Relaxed crystal structures

CoNiIr2 (I-4m2), relaxed in r2SCAN:
{"group": "I-4m2", "cell": {"a": 3.661, "c": 7.478}, "sites": [["Ni", "2a", 0, 0, 0], ["Co", "2c", 0, 0.5, 0.25], ["Ir", "2b", 0, 0, 0.5], ["Ir", "2d", 0, 0.5, 0.75]]}

FeNiIr2 (I-4m2), relaxed in r2SCAN:
{"group": "I-4m2", "cell": {"a": 3.7, "c": 7.529}, "sites": [["Ni", "2a", 0, 0, 0], ["Fe", "2c", 0, 0.5, 0.25], ["Ir", "2b", 0, 0, 0.5], ["Ir", "2d", 0, 0.5, 0.75]]}

Co2NiIr3 (P-62m), relaxed in r2SCAN:
{"group": "P-62m", "cell": {"a": 4.621, "c": 4.172}, "sites": [["Ni", "1a", 0, 0, 0], ["Co", "2c", "1/3", "2/3", 0], ["Ir", "3g", 0.3331, 0, 0.5]]}

Co4NiIr5 (Amm2), relaxed in r2SCAN:
{"group": "Amm2", "cell": {"a": 4.177, "b": 13.348, "c": 4.617}, "sites": [["Ni", "2a", 0, 0, 0], ["Co", "4d", 0, 0.1997, -0.0054], ["Co", "4d", 0, 0.4006, 0.0021], ["Ir", "2b", 0.5, 0, 0.3317], ["Ir", "4e", 0.5, 0.2, 0.333], ["Ir", "4e", 0.5, 0.4003, 0.3332]]}

LaCoNiIr3 (P-6m2), relaxed in r2SCAN:
{"group": "P-6m2", "cell": {"a": 5.33, "c": 4.006}, "sites": [["La", "1a", 0, 0, 0], ["Co", "1c", "1/3", "2/3", 0], ["Ni", "1e", "2/3", "1/3", 0], ["Ir", "3k", 0.501, 0.499, 0.5]]}

CoIr (R-3m), relaxed in r2SCAN:
{"group": "R-3m", "cell": {"a": 2.652, "c": 12.611}, "sites": [["Co", "3a", 0, 0, 0], ["Ir", "3b", 0, 0, 0.5]]}

Cr2NiIr3 (P-62m), relaxed in r2SCAN:
{"group": "P-62m", "cell": {"a": 4.675, "c": 4.198}, "sites": [["Ni", "1a", 0, 0, 0], ["Cr", "2c", "1/3", "2/3", 0], ["Ir", "3g", 0.3311, 0, 0.5]]}

Co4NiIr5 (R3m), relaxed in r2SCAN:
{"group": "R3m", "cell": {"a": 2.663, "c": 62.616}, "sites": [["Ni", "3a", 0, 0, 0.3665], ["Co", "3a", 0, 0, 0.4332], ["Co", "3a", 0, 0, 0.5004], ["Co", "3a", 0, 0, 0.1971], ["Co", "3a", 0, 0, 0.2642], ["Ir", "3a", 0, 0, 0], ["Ir", "3a", 0, 0, 0.0669], ["Ir", "3a", 0, 0, 0.1333], ["Ir", "3a", 0, 0, 0.5644], ["Ir", "3a", 0, 0, 0.6306]]}

Co4NiIr5 (P2/m), relaxed in r2SCAN:
{"group": "P2/m", "cell": {"a": 4.581, "b": 2.656, "c": 10.499, "beta": 90.32}, "sites": [["Ni", "1a", 0, 0, 0], ["Ir", "1e", 0.5, 0.5, 0], ["Ir", "2m", 0.3274, 0, 0.2084], ["Ir", "2n", 0.8341, 0.5, 0.2098], ["Co", "2m", 0.6663, 0, 0.4092], ["Co", "2n", 0.1675, 0.5, 0.4117]]}

Co3NiIr5Pt (Pm), relaxed in r2SCAN:
{"group": "Pm", "cell": {"a": 4.616, "b": 2.676, "c": 10.694, "beta": 90.05}, "sites": [["Ni", "1a", 0, 0, 0], ["Ir", "1b", 0.5006, 0.5, 0.0013], ["Ir", "1a", 0.3318, 0, 0.206], ["Ir", "1b", 0.836, 0.5, 0.2063], ["Co", "1a", 0.6776, 0, 0.4017], ["Co", "1b", 0.1589, 0.5, 0.4004], ["Pt", "1a", 0.3356, 0, 0.5897], ["Co", "1b", 0.8387, 0.5, 0.5866], ["Ir", "1a", 0.673, 0, 0.7978], ["Ir", "1b", 0.1623, 0.5, 0.8013]]}

Co4NiIr5 (P2/m), relaxed in r2SCAN:
{"group": "P2/m", "cell": {"a": 4.578, "b": 2.654, "c": 10.647, "beta": 98.36}, "sites": [["Ni", "1a", 0, 0, 0], ["Ir", "1e", 0.5, 0.5, 0], ["Ir", "2m", 0.3981, 0, 0.2083], ["Ir", "2n", 0.9035, 0.5, 0.2082], ["Co", "2m", 0.803, 0, 0.4079], ["Co", "2n", 0.3005, 0.5, 0.4102]]}

Co4NiIr5 (P2/c), relaxed in r2SCAN:
{"group": "P2/c", "cell": {"a": 10.488, "b": 5.282, "c": 4.591, "beta": 90.05}, "sites": [["Ni", "2e", 0, 0.1214, 0.25], ["Ir", "2e", 0, 0.6247, 0.25], ["Ir", "4g", 0.2093, 0.1235, 0.5831], ["Ir", "4g", 0.2096, 0.6277, 0.5825], ["Co", "4g", 0.4103, 0.1245, 0.9151], ["Co", "4g", 0.4098, 0.6251, 0.9163]]}
